Relaxed surfaces of IrGe2O6 (Cmmm)

Miller indices refer to the conventional cell with roughly a = 6.3 Å, b = 18.8 Å, c = 3.0 Å. A slab's termination, or an adsorbate's site, needn't be the most stable one. Unless it was free, the lattice is the bulk crystal's, which may come from another functional.

A (010) slab (4 Ge, 2 Ir and 12 O atoms), relaxed in RPBE:
18
Lattice="3.0284 0 0 0 6.4058 0 0 0 23.2861" pbc="T T F"
O 1.514 0 7.124
Ge 0 0 8.197
O 0 2.022 8.211
O 0 4.384 8.211
Ge 1.514 3.203 8.494
O 1.514 0 9.595
O 1.514 3.203 10.324
Ir 1.514 0 11.643
O 0 1.26 11.643
Ir 0 3.203 11.643
O 0 5.145 11.643
O 1.514 3.203 12.962
O 1.514 0 13.691
Ge 1.514 3.203 14.792
Ge 0 0 15.089
O 0 2.022 15.076
O 0 4.384 15.076
O 1.514 0 16.162

A (010) slab with O added as an adsorbate (8 Ge, 4 Ir and 25 O atoms), relaxed in RPBE with the first 22 atoms held:
37
Lattice="6.0568 0 0 0 6.4058 0 0 0 23.2861" pbc="T T F"
O 1.514 0 5.874
O 4.543 0 5.874
Ge 0 0 6.947
Ge 3.028 0 6.947
O 0 2.022 6.961
O 3.028 2.022 6.961
O 0 4.384 6.961
O 3.028 4.384 6.961
Ge 1.514 3.203 7.244
Ge 4.543 3.203 7.244
O 1.514 0 8.345
O 4.543 0 8.345
O 1.514 3.203 9.074
O 4.543 3.203 9.074
Ir 1.514 0 10.393
Ir 4.543 0 10.393
O 0 1.26 10.393
O 3.028 1.26 10.393
Ir 0 3.203 10.393
Ir 3.028 3.203 10.393
O 0 5.145 10.393
O 3.028 5.145 10.393
O 4.543 3.088 11.666
O 1.514 3.191 11.72
O 4.543 0.211 12.418
O 1.514 0.122 12.557
O 3.149 4.497 13.413
O 5.937 4.497 13.413
Ge 4.543 3.209 13.497
Ge 1.514 3.436 13.731
Ge 3.107 6.4 13.738
Ge 5.979 6.4 13.738
O 0.019 2.119 13.968
O 3.009 2.119 13.968
O 4.543 6.401 14.9
O 1.514 5.928 15.011
O 1.514 4.51 15.398

A (010) slab with O added as an adsorbate (8 Ge, 4 Ir and 25 O atoms), relaxed in RPBE with the first 22 atoms held:
37
Lattice="6.0568 0 0 0 6.4058 0 0 0 23.2861" pbc="T T F"
O 1.514 0 5.874
O 4.543 0 5.874
Ge 0 0 6.947
Ge 3.028 0 6.947
O 0 2.022 6.961
O 3.028 2.022 6.961
O 0 4.384 6.961
O 3.028 4.384 6.961
Ge 1.514 3.203 7.244
Ge 4.543 3.203 7.244
O 1.514 0 8.345
O 4.543 0 8.345
O 1.514 3.203 9.074
O 4.543 3.203 9.074
Ir 1.514 0 10.393
Ir 4.543 0 10.393
O 0 1.26 10.393
O 3.028 1.26 10.393
Ir 0 3.203 10.393
Ir 3.028 3.203 10.393
O 0 5.145 10.393
O 3.028 5.145 10.393
O 1.514 3.203 11.622
O 4.543 3.203 11.671
O 1.514 0 12.366
O 4.543 0 12.391
Ge 4.543 3.203 13.538
O 3.062 2.001 13.745
O 6.023 2.001 13.745
O 3.062 4.405 13.745
O 6.023 4.405 13.745
Ge 3.051 0 13.854
Ge 6.034 0 13.854
Ge 1.514 3.203 14.199
O 1.514 0 14.858
O 4.543 0 14.911
O 1.514 3.203 15.936

A (010) slab with Cl added as an adsorbate (1 Cl, 8 Ge, 4 Ir and 24 O atoms), relaxed in RPBE with the first 22 atoms held:
37
Lattice="6.0568 0 0 0 6.4058 0 0 0 23.2861" pbc="T T F"
O 1.514 0 5.874
O 4.543 0 5.874
Ge 0 0 6.947
Ge 3.028 0 6.947
O 0 2.022 6.961
O 3.028 2.022 6.961
O 0 4.384 6.961
O 3.028 4.384 6.961
Ge 1.514 3.203 7.244
Ge 4.543 3.203 7.244
O 1.514 0 8.345
O 4.543 0 8.345
O 1.514 3.203 9.074
O 4.543 3.203 9.074
Ir 1.514 0 10.393
Ir 4.543 0 10.393
O 0 1.26 10.393
O 3.028 1.26 10.393
Ir 0 3.203 10.393
Ir 3.028 3.203 10.393
O 0 5.145 10.393
O 3.028 5.145 10.393
O 1.514 3.203 11.642
O 4.543 3.203 11.675
O 1.514 0 12.38
O 4.543 0 12.407
Ge 4.543 3.203 13.521
Ge 3.046 0 13.831
Ge 6.039 0 13.831
O 3.055 2.007 13.753
O 6.03 2.007 13.753
O 3.055 4.398 13.753
O 6.03 4.398 13.753
Ge 1.514 3.203 14.091
O 1.514 0 14.852
O 4.543 0 14.9
Cl 1.514 3.203 16.256

A (010) slab (8 Ge, 4 Ir and 24 O atoms), relaxed in RPBE with the first 22 atoms held:
36
Lattice="6.0568 0 0 0 6.4058 0 0 0 23.2861" pbc="T T F"
O 1.514 0 5.874
O 4.543 0 5.874
Ge 0 0 6.947
Ge 3.028 0 6.947
O 0 2.022 6.961
O 3.028 2.022 6.961
O 0 4.384 6.961
O 3.028 4.384 6.961
Ge 1.514 3.203 7.244
Ge 4.543 3.203 7.244
O 1.514 0 8.345
O 4.543 0 8.345
O 1.514 3.203 9.074
O 4.543 3.203 9.074
Ir 1.514 0 10.393
Ir 4.543 0 10.393
O 0 1.26 10.393
O 3.028 1.26 10.393
Ir 0 3.203 10.393
Ir 3.028 3.203 10.393
O 0 5.145 10.393
O 3.028 5.145 10.393
O 1.514 3.203 11.711
O 4.543 3.203 11.712
O 1.514 0 12.439
O 4.543 0 12.439
Ge 1.514 3.203 13.541
Ge 4.543 3.203 13.541
Ge 0 0 13.838
Ge 3.029 0 13.838
O 0 2.022 13.825
O 3.028 2.022 13.825
O 0 4.384 13.825
O 3.028 4.384 13.825
O 1.514 0 14.91
O 4.543 0 14.91
